Relaxed point defects in Ba3Sr6Mg6Cu6P8As4 (C2/m)

Each is one defect in a periodic cell, named by the atoms that it adds and removes. Nearby atoms may have rearranged, and its site needn't be the most stable one. Unless it was free, the lattice is the bulk crystal's, which may come from another functional.

Ba in place of one P atom (As12Ba10Cu18Mg18P23Sr18, charge +2, atomic moments summing to 0.3 μB), loosely relaxed in r2SCAN:
99
Lattice="-11.0586 -6.3884 -0.0041 -11.0586 6.3884 -0.0041 -0.0059 0 -16.1993" pbc="T T T"
Mg -14.886 -0.005 -16.003
Mg -9.898 -4.526 -15.384
Mg -9.9 4.525 -15.385
Mg -9.862 0.002 -15.259
Mg -2.574 -0.001 -15.267
Mg -13.357 -2.268 -15.201
Mg -6.172 -2.091 -15.246
Mg -6.17 2.086 -15.245
Mg -13.365 2.264 -15.201
Ba -18 -0.022 -14.747
As -15.859 -2.182 -14.469
P -12.341 -0.001 -14.535
P -4.959 -0.004 -14.455
As -15.869 2.168 -14.465
As -12.273 -4.351 -14.409
As -8.659 -2.308 -14.434
As -8.657 2.311 -14.435
As -12.276 4.346 -14.413
Sr -11.089 -2.162 -12.359
Sr -3.681 -2.075 -12.367
Ba -7.403 -0.002 -12.382
Sr -3.681 2.071 -12.367
Sr -11.091 2.155 -12.361
Ba -22.066 -0.006 -12.311
Ba -14.705 -0.005 -12.3
Sr -7.382 -4.085 -12.095
Sr -7.384 4.086 -12.093
Cu -19.61 0.002 -10.288
P -17.243 -0.005 -10.289
P -9.916 -0.005 -10.256
Cu -12.328 -4.237 -10.221
P -9.831 -4.194 -10.183
Cu -15.958 -2.208 -10.217
P -13.504 -2.192 -10.23
Cu -8.699 -2.106 -10.19
P -6.109 -2.135 -10.202
Cu -12.268 -0.006 -10.224
Cu -4.888 -0.005 -10.217
P -2.508 -0.005 -10.237
Cu -8.702 2.1 -10.19
P -6.109 2.123 -10.201
Cu -15.956 2.2 -10.218
P -13.504 2.18 -10.232
Cu -12.33 4.228 -10.219
P -9.832 4.185 -10.18
Sr -7.422 -4.259 -8.072
Sr -11.122 -2.135 -8.071
Sr -3.72 -2.12 -8.073
Ba -14.789 -0.002 -8.087
Ba -7.414 -0.004 -8.073
Ba -0.026 -0.001 -8.078
Sr -11.124 2.131 -8.071
Sr -3.72 2.115 -8.073
Sr -7.425 4.257 -8.071
P -12.394 -4.202 -5.958
P -8.701 -2.168 -5.967
Cu -17.31 -0.001 -5.958
Cu -9.942 0 -5.968
Cu -2.575 0 -5.955
P -16.064 2.176 -5.952
P -8.701 2.171 -5.969
P -12.395 4.205 -5.956
Cu -9.887 -4.215 -5.944
P -16.064 -2.173 -5.95
Cu -13.581 -2.166 -5.945
Cu -6.187 -2.162 -5.946
P -19.675 0.002 -5.943
P -12.319 0.002 -5.937
P -4.937 0.001 -5.933
Cu -13.581 2.165 -5.944
Cu -6.189 2.162 -5.947
Cu -9.889 4.214 -5.944
Sr -7.434 -4.255 -3.862
Sr -11.128 -2.084 -3.853
Ba -7.477 0 -3.856
Ba -0.132 0.001 -3.889
Sr -11.129 2.083 -3.85
Sr -7.434 4.253 -3.86
Sr -3.758 -2.108 -3.82
Ba -14.855 0 -3.839
Sr -3.757 2.106 -3.821
As -9.932 -4.192 -1.906
As -9.931 4.193 -1.907
As -6.231 -2.1 -1.788
As -6.23 2.095 -1.789
As -13.61 -2.076 -1.67
P -17.272 -0.005 -1.681
P -9.85 0.002 -1.714
P -2.567 0 -1.739
As -13.614 2.076 -1.67
Mg -19.816 0.001 -1.259
Mg -12.379 -4.32 -0.98
Mg -16.154 -2.225 -0.996
Mg -12.168 0.001 -0.97
Mg -16.161 2.217 -0.996
Mg -12.38 4.317 -0.981
Mg -8.698 -2.137 -0.947
Mg -4.948 -0.003 -0.934
Mg -8.696 2.14 -0.947

Ba in place of one P atom (As12Ba10Cu18Mg18P23Sr18, charge +4, atomic moments summing to 0.2 μB), loosely relaxed in r2SCAN:
99
Lattice="-11.0586 -6.3884 -0.0041 -11.0586 6.3884 -0.0041 -0.0059 0 -16.1993" pbc="T T T"
Mg -14.879 -0.004 -15.986
Mg -10.007 -4.183 -15.374
Mg -10.014 4.18 -15.376
Mg -6.144 -2.087 -15.258
Mg -9.893 0.002 -15.252
Mg -2.583 -0.001 -15.272
Mg -6.14 2.081 -15.258
Mg -13.392 -2.262 -15.186
Mg -13.407 2.26 -15.185
Ba -18.094 -0.022 -14.948
As -15.926 -2.131 -14.47
P -12.366 0.001 -14.526
P -4.949 -0.004 -14.45
As -15.942 2.117 -14.468
As -12.31 -4.349 -14.382
As -8.628 -2.243 -14.41
As -8.623 2.249 -14.411
As -12.315 4.344 -14.384
Sr -11.099 -2.139 -12.327
Sr -3.697 -2.084 -12.344
Ba -14.721 -0.004 -12.289
Ba -7.38 -0.002 -12.348
Sr -11.101 2.134 -12.328
Sr -3.696 2.078 -12.345
Ba -11.056 6.383 -12.271
Sr -7.342 -4.046 -12.082
Sr -7.344 4.041 -12.074
Cu -19.617 -0.001 -10.262
P -17.273 -0.007 -10.31
Cu -12.328 -4.229 -10.217
P -9.816 -4.21 -10.216
Cu -15.954 -2.207 -10.205
P -13.504 -2.186 -10.225
Cu -8.705 -2.105 -10.182
P -6.1 -2.133 -10.191
Cu -12.274 -0.003 -10.209
P -9.915 -0.004 -10.244
Cu -4.873 -0.005 -10.202
P -2.499 -0.005 -10.242
Cu -8.706 2.099 -10.182
P -6.098 2.12 -10.19
Cu -15.952 2.2 -10.206
P -13.505 2.176 -10.226
Cu -12.329 4.22 -10.216
P -9.818 4.199 -10.213
Sr -7.411 -4.245 -8.056
Sr -11.121 -2.131 -8.067
Sr -3.706 -2.123 -8.066
Ba -14.792 -0.002 -8.086
Ba -7.413 -0.002 -8.066
Ba -0.028 -0.002 -8.065
Sr -11.12 2.127 -8.067
Sr -3.705 2.119 -8.067
Sr -7.414 4.243 -8.054
P -16.053 -2.174 -5.957
P -8.701 -2.168 -5.962
Cu -6.159 -2.148 -5.955
Cu -17.305 -0.001 -5.957
Cu -9.939 -0.001 -5.964
Cu -2.572 0 -5.957
Cu -6.159 2.148 -5.956
P -16.052 2.177 -5.959
P -8.7 2.171 -5.962
P -12.38 -4.198 -5.941
Cu -9.885 -4.214 -5.939
Cu -13.57 -2.165 -5.945
P -19.675 0.003 -5.9
P -12.311 0.002 -5.933
P -4.924 0.001 -5.945
Cu -13.57 2.164 -5.945
P -12.381 4.201 -5.94
Cu -9.886 4.213 -5.938
Sr -7.399 -4.211 -3.91
Ba -14.831 0 -3.858
Ba -7.464 -0.001 -3.875
Ba -0.16 0 -3.903
Sr -7.399 4.209 -3.909
Sr -11.122 -2.083 -3.85
Sr -3.751 -2.11 -3.834
Sr -11.123 2.082 -3.849
Sr -3.75 2.107 -3.836
As -9.912 -4.192 -1.803
As -6.207 -2.097 -1.801
As -6.205 2.092 -1.802
As -9.912 4.192 -1.804
As -13.606 -2.076 -1.662
P -17.264 -0.005 -1.737
P -9.855 0.002 -1.717
P -2.566 -0.001 -1.744
As -13.614 2.075 -1.661
Mg -19.781 0 -1.517
Mg -12.421 -4.328 -0.979
Mg -16.14 -2.227 -1.018
Mg -8.638 -2.078 -0.963
Mg -12.175 0.002 -0.963
Mg -8.635 2.081 -0.963
Mg -16.151 2.217 -1.015
Mg -12.424 4.324 -0.979
Mg -4.94 -0.004 -0.942

Ba in place of one P atom (As12Ba10Cu18Mg18P23Sr18, charge -2, atomic moments summing to 0.4 μB), relaxed in r2SCAN:
99
Lattice="-11.0586 -6.3884 -0.0041 -11.0586 6.3884 -0.0041 -0.0059 0 -16.1993" pbc="T T T"
Mg -9.832 -4.295 -15.317
Mg -13.516 -2.089 -15.272
Mg -6.135 -2.089 -15.3
Mg -17.248 -0.006 -15.283
Mg -9.888 0.002 -15.295
Mg -2.497 0.002 -15.299
Mg -13.506 2.075 -15.286
Mg -6.131 2.093 -15.28
Mg -9.807 4.288 -15.309
P -19.658 -0.002 -14.575
As -12.314 -4.235 -14.475
As -15.997 -2.157 -14.472
As -8.64 -2.138 -14.501
P -12.272 -0.009 -14.492
P -4.896 0 -14.515
As -8.626 2.135 -14.468
As -15.989 2.154 -14.498
As -12.297 4.224 -14.494
Sr -7.437 -4.22 -12.602
Sr -3.672 -2.083 -12.513
Ba -22.091 -0.012 -12.479
Sr -11.067 -2.136 -12.398
Ba -14.72 -0.014 -12.385
Ba -7.349 -0.021 -12.393
Sr -11.063 2.083 -12.437
Sr -3.695 2.102 -12.401
Sr -7.4 4.223 -12.431
Cu -12.278 -4.297 -10.275
Cu -15.863 -2.316 -10.256
P -13.414 -2.265 -10.295
P -6.088 -2.206 -10.282
Cu -20.082 -0.147 -10.294
P -9.842 -0.063 -10.276
Cu -4.845 -0.067 -10.252
Cu -12.202 -0.036 -10.258
P -2.467 -0.049 -10.292
Cu -8.63 2.092 -10.257
P -6.083 2.065 -10.272
P -13.35 2.156 -10.287
Cu -15.556 2.567 -10.291
P -9.856 4.118 -10.252
Cu -12.283 4.218 -10.263
P -9.71 -4.293 -10.235
Cu -8.542 -2.266 -10.246
Ba -17.428 0.502 -9.788
Sr -14.758 -4.249 -8.122
Sr -11.095 -2.133 -8.125
Ba -14.665 -0.011 -8.098
Ba -7.37 -0.014 -8.105
Ba -0.028 -0.008 -8.056
Sr -11.055 2.104 -8.088
Sr -7.389 4.144 -8.088
Sr -14.718 4.268 -8.033
Sr -7.533 -3.993 -7.764
Cu -17.255 0.009 -6.164
Cu -13.538 -2.169 -5.961
Cu -2.513 0.025 -5.952
Cu -6.111 2.155 -5.959
P -12.348 -4.203 -5.926
Cu -9.911 -4.186 -5.899
P -16.012 -2.175 -5.938
Cu -6.071 -2.103 -5.887
P -19.635 0.008 -5.931
P -12.259 0.003 -5.924
Cu -9.898 0.015 -5.944
P -4.879 0.021 -5.922
P -16.01 2.195 -5.918
Cu -13.516 2.165 -5.949
P -8.64 2.17 -5.937
P -12.324 4.208 -5.924
Cu -9.824 4.23 -5.946
P -8.699 -2.107 -5.83
Sr -18.405 -2.087 -3.857
Ba -14.802 -0.003 -3.858
Sr -11.087 -2.092 -3.803
Sr -3.663 -2.11 -3.803
Ba -7.401 0.028 -3.82
Ba -0.032 -0.004 -3.837
Sr -18.414 2.093 -3.826
Sr -11.06 2.109 -3.827
Sr -3.684 2.122 -3.81
As -9.826 -4.228 -1.813
As -13.513 -2.143 -1.783
As -6.128 -2.146 -1.799
P -17.231 0.001 -1.757
As -13.501 2.143 -1.797
As -6.131 2.161 -1.783
As -9.812 4.229 -1.812
P -9.867 0.007 -1.749
P -2.484 0.002 -1.747
Mg -12.315 -4.288 -0.976
Mg -15.999 -2.085 -0.962
Mg -8.625 -2.087 -0.992
Mg -19.63 0.002 -0.99
Mg -12.262 -0.002 -0.959
Mg -4.882 0.005 -0.966
Mg -15.993 2.09 -0.98
Mg -8.619 2.091 -0.972
Mg -12.302 4.289 -0.982

Ba in place of one As atom (As11Ba10Cu18Mg18P24Sr18, charge +1), loosely relaxed in r2SCAN:
99
Lattice="-11.0586 -6.3884 -0.0041 -11.0586 6.3884 -0.0041 -0.0059 0 -16.1993" pbc="T T T"
Mg -7.253 -0.153 -15.953
Mg -13.461 -2.145 -15.258
Mg -17.02 0.09 -15.325
Mg -13.702 1.917 -15.337
Mg -9.824 4.291 -15.256
Mg -9.799 -4.353 -15.238
Mg -10.036 -0.007 -15.216
Mg -2.469 -0.02 -15.236
Mg -6.025 2.3 -15.21
Ba -5.694 -2.739 -14.662
P -19.507 0.014 -14.484
P -12.343 -0.02 -14.47
P -4.906 0.156 -14.509
As -8.57 2.078 -14.488
As -12.27 -4.285 -14.421
As -15.912 -2.059 -14.414
As -8.691 -2.102 -14.434
As -12.428 4.121 -14.438
Sr -14.729 -4.248 -12.371
Sr -18.383 -2.103 -12.383
Sr -11.114 -2.13 -12.368
Sr -11.077 2.063 -12.38
Ba -11.025 6.342 -12.36
Ba -14.705 0.02 -12.345
Ba -7.346 0.005 -12.297
Sr -18.577 2.027 -12.179
Sr -14.599 4.338 -12.114
Cu -16.005 2.136 -10.388
P -6.105 -2.198 -10.314
Cu -8.598 2.136 -10.253
P -9.771 4.163 -10.253
Cu -12.298 -4.251 -10.223
P -9.828 -4.251 -10.201
Cu -15.972 -2.183 -10.234
P -13.481 -2.197 -10.228
Cu -8.666 -2.172 -10.239
Cu -19.609 -0.101 -10.201
P -17.24 -0.055 -10.198
Cu -12.231 -0.033 -10.21
P -9.868 -0.034 -10.241
Cu -4.852 0.041 -10.203
P -2.472 0.015 -10.197
P -13.439 2.135 -10.18
P -6.096 2.155 -10.231
Cu -12.195 4.132 -10.203
Sr -11.06 -2.176 -8.081
Ba -14.742 -0.02 -8.099
Ba -7.358 -0.047 -8.094
Sr -18.395 2.081 -8.098
Sr -11.026 2.071 -8.068
Sr -3.666 2.112 -8.071
Sr -14.735 4.188 -8.092
Sr -7.347 4.198 -8.073
Ba -11.045 6.341 -8.078
Cu -17.233 -0.055 -5.955
P -19.599 -0.049 -5.958
Cu -2.491 -0.046 -5.952
P -15.988 2.135 -5.954
P -12.297 4.168 -5.956
P -12.3 -4.257 -5.942
Cu -9.792 -4.268 -5.948
P -15.991 -2.234 -5.95
Cu -13.478 -2.213 -5.948
P -8.609 -2.219 -5.946
Cu -6.113 -2.211 -5.945
P -12.21 -0.053 -5.95
Cu -9.844 -0.065 -5.949
P -4.861 -0.046 -5.938
Cu -13.476 2.123 -5.943
P -8.604 2.117 -5.94
Cu -6.104 2.102 -5.938
Cu -9.793 4.175 -5.95
Ba -14.731 -0.076 -3.886
Ba -11.062 6.335 -3.854
Sr -11.027 -2.183 -3.821
Ba -7.369 -0.07 -3.821
Sr -18.404 2.054 -3.844
Sr -11.008 2.071 -3.846
Sr -3.645 2.06 -3.816
Sr -14.711 4.228 -3.837
Sr -7.359 4.211 -3.834
P -17.206 -0.112 -1.854
As -13.431 2.077 -1.884
As -9.806 -4.353 -1.781
As -13.461 -2.21 -1.778
As -9.829 4.242 -1.761
As -6.099 -2.189 -1.71
P -2.397 -0.054 -1.741
As -6.137 2.041 -1.679
P -9.741 -0.064 -1.623
Mg -15.915 1.933 -1.204
Mg -8.651 -2.294 -0.971
Mg -15.94 -2.117 -0.974
Mg -12.231 -0.056 -0.967
Mg -4.703 -0.049 -0.974
Mg -8.668 2.161 -0.977
Mg -12.272 -4.347 -0.939
Mg -19.539 -0.053 -0.934
Mg -12.319 4.208 -0.944

Ba in place of one As atom (As11Ba10Cu18Mg18P24Sr18, charge +3), loosely relaxed in r2SCAN:
99
Lattice="-11.0586 -6.3884 -0.0041 -11.0586 6.3884 -0.0041 -0.0059 0 -16.1993" pbc="T T T"
Mg -7.284 -0.12 -16.002
Mg -13.461 -2.158 -15.262
Mg -17.084 0.007 -15.342
Mg -2.48 -0.017 -15.251
Mg -13.592 1.91 -15.343
Mg -9.84 4.285 -15.255
Mg -9.8 -4.353 -15.25
Mg -10.033 -0.017 -15.204
Mg -6.051 2.311 -15.207
Ba -5.655 -2.735 -14.78
P -19.528 0.003 -14.467
P -4.941 0.143 -14.527
As -8.586 2.078 -14.483
As -12.271 -4.295 -14.415
As -15.911 -2.069 -14.395
As -8.641 -2.104 -14.449
P -12.333 -0.05 -14.443
As -12.444 4.128 -14.425
Sr -14.731 -4.242 -12.384
Sr -18.399 -2.126 -12.377
Sr -11.101 -2.132 -12.368
Sr -11.072 2.055 -12.378
Ba -11.031 6.338 -12.362
Ba -14.713 0.012 -12.329
Ba -7.354 0.02 -12.297
Sr -18.642 1.997 -12.143
Sr -3.476 -2.002 -12.044
P -6.093 -2.217 -10.354
P -13.482 -2.178 -10.257
Cu -15.992 2.137 -10.278
Cu -12.299 -4.234 -10.231
P -9.833 -4.241 -10.211
Cu -15.968 -2.182 -10.243
Cu -8.656 -2.166 -10.237
Cu -19.62 -0.108 -10.19
P -17.234 -0.029 -10.243
Cu -12.23 -0.034 -10.216
P -9.863 -0.029 -10.241
P -2.465 0.042 -10.188
Cu -4.844 0.068 -10.207
P -13.453 2.144 -10.212
Cu -8.599 2.136 -10.235
P -6.097 2.162 -10.232
Cu -12.169 4.129 -10.18
P -9.769 4.168 -10.243
Sr -14.726 -4.264 -8.07
Sr -11.056 -2.165 -8.076
Ba -14.731 -0.033 -8.076
Ba -7.348 -0.046 -8.089
Sr -18.424 2.088 -8.069
Sr -11.022 2.068 -8.06
Sr -14.716 4.226 -8.06
Sr -7.346 4.202 -8.069
Ba -11.043 6.351 -8.069
P -15.994 -2.231 -5.951
P -8.611 -2.218 -5.95
Cu -17.233 -0.054 -5.955
P -19.599 -0.048 -5.963
Cu -2.49 -0.033 -5.954
P -12.295 4.166 -5.965
Cu -9.791 4.175 -5.953
P -12.301 -4.256 -5.949
Cu -9.805 -4.263 -5.947
Cu -13.472 -2.219 -5.949
Cu -6.11 -2.211 -5.944
Cu -9.843 -0.062 -5.949
P -12.21 -0.049 -5.946
P -4.86 -0.043 -5.939
P -15.987 2.135 -5.947
Cu -13.475 2.122 -5.944
P -8.603 2.117 -5.943
Cu -6.106 2.107 -5.939
Ba -14.719 -0.096 -3.895
Sr -18.419 2.05 -3.856
Ba -11.066 6.334 -3.859
Sr -11.022 -2.185 -3.826
Ba -7.366 -0.07 -3.83
Sr -11.004 2.073 -3.849
Sr -3.648 2.059 -3.823
Sr -14.701 4.234 -3.848
Sr -7.367 4.211 -3.837
As -13.422 2.067 -1.853
As -9.806 -4.356 -1.786
As -13.458 -2.221 -1.781
P -17.213 -0.117 -1.818
As -9.842 4.247 -1.76
As -6.097 -2.187 -1.679
P -2.406 -0.052 -1.748
As -6.154 2.047 -1.676
P -9.727 -0.066 -1.612
Mg -15.89 1.89 -1.243
Mg -8.661 -2.3 -0.98
Mg -15.926 -2.138 -0.975
Mg -12.214 -0.088 -0.971
Mg -4.708 -0.02 -0.992
Mg -8.689 2.172 -0.977
Mg -12.27 -4.355 -0.944
Mg -19.569 -0.056 -0.94
Mg -12.324 4.225 -0.948

Ba in place of one As atom (As11Ba10Cu18Mg18P24Sr18, charge +5), loosely relaxed in r2SCAN:
99
Lattice="-11.0586 -6.3884 -0.0041 -11.0586 6.3884 -0.0041 -0.0059 0 -16.1993" pbc="T T T"
Mg -18.399 -1.994 -15.959
Mg -13.018 2.054 -15.421
Mg -9.873 -4.32 -15.274
Mg -13.509 -2.101 -15.272
Mg -6.296 -1.61 -15.338
Mg -9.802 -0.036 -15.253
Mg -2.469 0.056 -15.26
Mg -5.989 2.032 -15.154
Mg -10.078 4.247 -15.192
Ba -17.004 1.045 -15.088
P -19.702 -0.107 -14.561
As -16.066 -1.99 -14.487
P -12.225 -0.048 -14.455
As -8.561 2.223 -14.463
As -12.31 -4.208 -14.402
As -8.518 -2.279 -14.377
P -4.806 0.018 -14.358
As -12.493 4.229 -14.357
Ba -11.045 -6.364 -12.318
Sr -14.737 -4.206 -12.321
Sr -18.445 -2.089 -12.302
Sr -11.072 -2.103 -12.326
Ba -7.35 0.04 -12.28
Sr -11.059 2.135 -12.3
Sr -3.642 -1.949 -12.153
Ba -14.601 -0.043 -12.226
Sr -7.604 -4.186 -11.997
P -17.231 0.049 -10.314
Cu -15.982 2.203 -10.289
Cu -12.312 -4.185 -10.203
P -9.856 -4.172 -10.16
Cu -15.994 -2.127 -10.219
P -13.485 -2.129 -10.23
Cu -8.681 -2.075 -10.153
P -6.105 -2.142 -10.225
Cu -19.629 -0.035 -10.177
Cu -12.219 0.034 -10.19
P -9.87 0.038 -10.225
Cu -4.868 0.106 -10.184
P -2.491 0.069 -10.201
P -13.488 2.217 -10.241
Cu -8.608 2.2 -10.207
P -6.111 2.221 -10.226
Cu -12.266 4.247 -10.199
P -9.799 4.239 -10.222
Ba -11.059 -6.369 -8.059
Sr -14.743 -4.207 -8.067
Sr -18.424 -2.113 -8.065
Sr -11.069 -2.087 -8.05
Ba -7.359 0.045 -8.061
Ba -14.75 0.054 -8.067
Sr -11.039 2.161 -8.065
Sr -7.372 -4.22 -8.035
Sr -3.672 -2.089 -8.047
Cu -9.834 -4.187 -5.952
Cu -13.485 -2.153 -5.967
P -16.007 -2.149 -5.961
P -19.614 0.025 -5.958
P -12.217 0.042 -5.962
Cu -2.484 0.076 -5.958
P -12.31 -4.182 -5.947
P -8.619 -2.129 -5.943
Cu -6.11 -2.124 -5.93
Cu -17.246 0.027 -5.947
Cu -9.845 0.027 -5.95
P -4.863 0.047 -5.923
P -15.991 2.215 -5.853
Cu -13.468 2.195 -5.936
P -8.611 2.198 -5.916
Cu -6.118 2.193 -5.937
P -12.292 4.236 -5.937
Cu -9.799 4.248 -5.941
Ba -11.069 -6.367 -3.855
Sr -7.448 -4.244 -3.915
Sr -18.421 -2.092 -3.857
Sr -11.032 -2.09 -3.862
Sr -3.604 -2 -3.914
Ba -14.694 -0.06 -3.944
Sr -10.994 2.117 -3.851
Sr -14.721 -4.231 -3.841
Ba -7.359 0.031 -3.82
As -9.859 -4.179 -1.805
As -13.451 -2.154 -1.807
P -17.271 0.008 -1.79
As -13.399 2.121 -1.775
As -6.075 -2.121 -1.651
P -9.805 -0.052 -1.712
P -2.461 0.052 -1.742
Mg -15.888 2.113 -1.694
As -9.763 4.243 -1.672
As -6.145 2.28 -1.642
Mg -19.744 0.134 -1.061
Mg -8.621 -2.145 -0.967
Mg -15.827 -1.974 -1.016
Mg -12.177 -0.112 -0.991
Mg -4.795 0.107 -0.969
Mg -8.655 2.001 -0.963
Mg -12.343 4.38 -0.995
Mg -12.306 -4.271 -0.947

Ba in place of one As atom (As11Ba10Cu18Mg18P24Sr18, charge +2, atomic moments summing to 0.3 μB), loosely relaxed in r2SCAN:
99
Lattice="-11.0586 -6.3884 -0.0041 -11.0586 6.3884 -0.0041 -0.0059 0 -16.1993" pbc="T T T"
Mg -7.257 -0.158 -15.975
Mg -17.043 0.052 -15.359
Mg -13.654 1.908 -15.372
Mg -13.465 -2.149 -15.261
Mg -9.833 4.288 -15.258
Mg -9.797 -4.352 -15.245
Mg -10.036 -0.009 -15.217
Mg -2.478 -0.025 -15.245
Mg -6.042 2.304 -15.215
Ba -5.665 -2.759 -14.655
P -19.511 0.01 -14.476
P -12.341 -0.031 -14.461
P -4.933 0.147 -14.526
As -8.579 2.077 -14.483
As -12.273 -4.292 -14.416
As -15.919 -2.062 -14.405
As -8.666 -2.095 -14.448
As -12.445 4.117 -14.433
Sr -14.733 -4.243 -12.377
Sr -18.393 -2.119 -12.379
Sr -11.106 -2.125 -12.369
Sr -11.079 2.058 -12.376
Ba -11.026 6.341 -12.363
Ba -14.728 0.045 -12.347
Ba -7.35 0.011 -12.295
Sr -18.586 2.005 -12.134
Sr -14.574 4.337 -12.061
P -6.105 -2.195 -10.3
Cu -15.999 2.142 -10.304
Cu -12.297 -4.238 -10.23
P -9.832 -4.24 -10.209
Cu -15.967 -2.178 -10.238
P -13.484 -2.18 -10.247
Cu -8.665 -2.166 -10.229
Cu -19.615 -0.111 -10.192
P -17.241 -0.052 -10.201
Cu -12.234 -0.031 -10.212
P -9.867 -0.029 -10.243
Cu -4.85 0.049 -10.201
P -2.468 0.028 -10.192
P -13.437 2.141 -10.181
Cu -8.6 2.14 -10.243
P -6.095 2.161 -10.234
Cu -12.192 4.151 -10.185
P -9.773 4.168 -10.249
Sr -14.724 -4.269 -8.077
Sr -11.059 -2.167 -8.08
Ba -14.735 -0.024 -8.087
Ba -7.355 -0.041 -8.088
Sr -18.41 2.088 -8.082
Sr -11.024 2.073 -8.065
Sr -14.727 4.209 -8.071
Sr -7.344 4.2 -8.069
Ba -11.041 6.352 -8.075
P -15.989 -2.234 -5.955
Cu -13.475 -2.217 -5.951
Cu -17.232 -0.053 -5.958
P -12.209 -0.051 -5.953
Cu -9.842 -0.063 -5.951
P -19.599 -0.047 -5.963
Cu -2.489 -0.041 -5.955
P -12.295 4.169 -5.966
Cu -9.791 4.176 -5.954
P -12.299 -4.257 -5.948
Cu -9.796 -4.265 -5.948
P -8.61 -2.218 -5.949
Cu -6.113 -2.211 -5.945
P -4.859 -0.045 -5.939
P -15.987 2.136 -5.949
Cu -13.472 2.122 -5.946
P -8.602 2.118 -5.944
Cu -6.102 2.103 -5.94
Ba -14.726 -0.085 -3.894
Sr -11.001 2.07 -3.855
Ba -11.064 6.333 -3.857
Sr -11.024 -2.184 -3.828
Ba -7.362 -0.075 -3.825
Sr -18.407 2.052 -3.848
Sr -3.646 2.057 -3.824
Sr -14.709 4.227 -3.843
Sr -7.362 4.21 -3.842
P -17.211 -0.114 -1.859
As -13.42 2.071 -1.897
As -9.806 -4.357 -1.786
As -13.46 -2.219 -1.783
As -9.832 4.241 -1.76
As -6.102 -2.185 -1.67
P -2.402 -0.056 -1.747
As -6.143 2.044 -1.684
P -9.736 -0.065 -1.627
Mg -15.896 1.911 -1.193
Mg -8.661 -2.297 -0.979
Mg -15.937 -2.126 -0.983
Mg -12.223 -0.071 -0.98
Mg -4.706 -0.037 -0.983
Mg -8.674 2.161 -0.979
Mg -12.322 4.21 -0.953
Mg -12.272 -4.353 -0.943
Mg -19.55 -0.057 -0.944

Ba in place of one As atom (As11Ba10Cu18Mg18P24Sr18, charge +4, atomic moments summing to 0.2 μB), loosely relaxed in r2SCAN:
99
Lattice="-11.0586 -6.3884 -0.0041 -11.0586 6.3884 -0.0041 -0.0059 0 -16.1993" pbc="T T T"
Mg -18.399 -2.019 -15.993
Mg -9.844 -4.302 -15.261
Mg -13.488 -2.075 -15.262
Mg -6.098 -1.876 -15.261
Mg -9.829 -0.024 -15.254
Mg -13.338 2.132 -15.334
Mg -2.458 0.07 -15.248
Mg -6.014 1.991 -15.164
Mg -10.063 4.239 -15.203
Ba -16.972 0.871 -15.009
P -19.716 -0.128 -14.563
As -16.054 -2.079 -14.472
P -12.265 0.022 -14.468
As -8.566 2.215 -14.47
As -12.292 -4.187 -14.404
As -8.508 -2.24 -14.394
P -4.805 0.008 -14.378
As -12.435 4.265 -14.37
Ba -11.047 -6.357 -12.326
Sr -14.732 -4.233 -12.335
Sr -18.452 -2.103 -12.304
Sr -11.07 -2.087 -12.341
Ba -7.338 0.034 -12.308
Sr -11.071 2.148 -12.327
Sr -3.666 -2.02 -12.243
Ba -14.612 -0.023 -12.234
Sr -7.56 -4.153 -12.032
P -17.234 0.049 -10.319
Cu -15.979 2.205 -10.27
Cu -12.308 -4.187 -10.211
P -9.843 -4.167 -10.174
Cu -15.987 -2.133 -10.233
P -13.48 -2.133 -10.23
Cu -8.676 -2.069 -10.168
P -6.102 -2.131 -10.205
Cu -19.625 -0.023 -10.193
Cu -12.22 0.04 -10.195
P -9.867 0.045 -10.235
Cu -4.86 0.07 -10.195
P -2.49 0.051 -10.214
P -13.481 2.215 -10.225
Cu -8.611 2.197 -10.218
P -6.105 2.213 -10.229
P -9.8 4.242 -10.222
Cu -12.283 4.258 -10.209
Ba -11.059 -6.36 -8.071
Sr -14.739 -4.212 -8.079
Sr -18.423 -2.109 -8.076
Sr -11.068 -2.086 -8.06
Sr -3.672 -2.088 -8.059
Ba -14.75 0.047 -8.077
Ba -7.36 0.05 -8.068
Sr -11.043 2.169 -8.075
Sr -7.372 -4.214 -8.048
Cu -9.831 -4.182 -5.951
P -16.002 -2.144 -5.96
Cu -13.49 -2.145 -5.96
P -19.614 0.03 -5.959
Cu -17.246 0.033 -5.954
P -12.222 0.045 -5.962
Cu -9.851 0.034 -5.953
Cu -2.484 0.071 -5.956
P -12.31 -4.177 -5.946
P -8.621 -2.126 -5.945
Cu -6.113 -2.119 -5.936
P -4.863 0.051 -5.924
P -15.993 2.218 -5.893
Cu -13.477 2.204 -5.942
P -8.615 2.206 -5.925
Cu -6.116 2.198 -5.939
P -12.295 4.246 -5.939
Cu -9.806 4.254 -5.943
Sr -7.425 -4.235 -3.903
Sr -18.417 -2.088 -3.861
Sr -3.617 -2.01 -3.893
Ba -14.706 -0.03 -3.926
Ba -11.07 -6.358 -3.844
Sr -14.715 -4.23 -3.83
Sr -11.031 -2.077 -3.848
Ba -7.368 0.036 -3.826
Sr -11.005 2.128 -3.849
As -9.838 -4.16 -1.799
As -13.434 -2.123 -1.798
P -17.259 -0.015 -1.781
As -13.418 2.163 -1.785
As -6.084 -2.107 -1.686
P -9.829 -0.042 -1.719
P -2.463 0.059 -1.732
As -6.149 2.266 -1.653
As -9.752 4.248 -1.688
Mg -15.899 2.13 -1.564
Mg -15.816 -2.011 -1.012
Mg -12.204 -0.022 -0.956
Mg -19.729 0.143 -1.048
Mg -8.665 1.995 -0.971
Mg -12.33 4.379 -0.964
Mg -12.294 -4.258 -0.943
Mg -8.593 -2.108 -0.936
Mg -4.81 0.079 -0.935
